Relaxed surfaces of ZnGeTe2 (I-42d)

Miller indices refer to the conventional cell with roughly a = 6.5 Å, c = 12.2 Å. A slab's termination, or an adsorbate's site, needn't be the most stable one. Unless it was free, the lattice is the bulk crystal's, which may come from another functional.

A (110) slab (6 Ge, 12 Te and 6 Zn atoms), relaxed in r2SCAN with the first 8 atoms held:
24
Lattice="7.721 0 0 -2.1798 7.4069 0 0 0 26.1365" pbc="T T F"
Te 3.914 2.652 11.755
Zn 3.86 0 11.912
Ge -1.09 3.703 11.912
Te -0.848 6.607 12.069
Te 3.012 6.607 14.068
Zn 0 0 14.225
Ge 2.771 3.703 14.225
Te 0.054 2.652 14.381
Ge 1.43 7.27 7.333
Te 3.898 2.749 7.404
Te -1.362 6.684 7.639
Zn 6.023 4.112 8.099
Te 0.193 2.947 9.445
Zn 2.75 3.655 9.56
Te 2.529 6.324 9.624
Ge 7.365 0.188 9.955
Ge 3.505 0.188 16.182
Te -1.332 6.324 16.512
Zn 6.61 3.655 16.576
Te 4.053 2.947 16.691
Zn 2.163 4.112 18.037
Te 2.498 6.684 18.498
Te 0.038 2.749 18.733
Ge 5.291 7.27 18.804

A (101) slab (12 Ge, 24 Te and 12 Zn atoms), relaxed in r2SCAN with the first 24 atoms held:
48
Lattice="7.721 0 0 -2.1798 11.8502 0 0 0 31.6052" pbc="T T F"
Ge 3.86 5.415 11.993
Ge -1.09 11.341 11.993
Te -0.242 1.918 12.912
Te 2.529 7.843 12.912
Zn 4.95 1.296 13.438
Zn 0 7.221 13.438
Te 3.619 3.478 14.161
Te -1.332 9.403 14.161
Zn 1.09 3.101 14.884
Zn 3.86 9.026 14.884
Te -0.054 5.441 15.41
Te 2.717 11.366 15.41
Ge 4.95 4.906 16.329
Ge 0 10.831 16.329
Te 1.036 1.566 17.052
Te 3.807 7.491 17.052
Ge 6.04 0.786 17.775
Ge 1.09 6.711 17.775
Te 4.709 3.214 18.693
Te -0.242 9.139 18.693
Zn 2.18 2.591 19.22
Zn 4.95 8.516 19.22
Te 0.848 4.774 19.943
Te 3.619 10.699 19.943
Te 2.724 1.675 6.971
Zn 0.633 1.738 8.326
Te 1.999 9.005 8.628
Te 6.344 3.334 8.824
Zn 4.186 1.857 8.992
Te 5.482 11.175 9.269
Zn -0.388 9.409 9.56
Zn 1.305 6.941 10.03
Te 1.978 4.452 10.328
Ge 3.311 10.022 10.808
Te -1.155 7.282 10.939
Te 3.837 0.399 11.212
Ge -0.625 4.208 11.286
Zn 5.933 4.378 20.755
Zn 1.102 10.181 20.766
Te 4.82 6.758 21.131
Te 2.115 0.779 21.215
Ge 2.376 5.783 22.014
Ge 7.2 0.156 22.076
Te 1.126 8.138 22.624
Te 5.334 3.199 23.01
Ge 2.793 3.235 23.115
Ge 6.28 7.517 23.474
Te 5.715 10.068 23.768

A (213) slab (10 Ge, 20 Te and 10 Zn atoms), relaxed in r2SCAN with the first 14 atoms held:
40
Lattice="7.721 0 0 2.7706 14.361 0 0 0 25.8081" pbc="T T F"
Ge 4.95 7.982 10.925
Te 7.479 12.809 11.385
Ge 8.811 10.217 11.522
Te 0.848 0.379 11.901
Zn 4.95 12.451 12.118
Te 4.897 2.678 12.254
Zn 6.04 0.324 12.715
Te 1.036 5.216 12.932
Ge 2.18 2.559 13.311
Te 4.709 7.385 13.771
Ge 6.04 4.793 13.907
Te 8.569 9.316 14.286
Zn 2.18 7.027 14.504
Te 4.897 11.615 14.64
Te 0.474 0.225 6.965
Te 7.182 12.241 7.19
Te 4.514 2.017 7.775
Zn 4.745 12.8 7.995
Ge 8.663 14.15 8.61
Te 8.236 3.76 8.878
Ge 1.977 1.402 9.033
Zn 6.588 10.786 9.242
Te 4.36 5.771 9.555
Zn 5.691 3.405 9.664
Te 7.496 8.396 10.02
Te 4.036 11.144 9.968
Zn 2.047 5.057 10.464
Zn 6.06 9.209 15.152
Te 8.141 14.064 15.341
Ge 2.225 11.304 15.794
Te 1.493 1.589 16.311
Zn 6.602 1.72 16.307
Ge 5.791 13.481 16.548
Zn 2.799 3.776 16.742
Te 5.427 3.965 16.775
Te 1.815 6.157 17.018
Te 5.988 8.32 17.668
Te 2.45 10.173 18.217
Ge 7.018 5.931 18.254
Ge 3.527 7.878 18.8
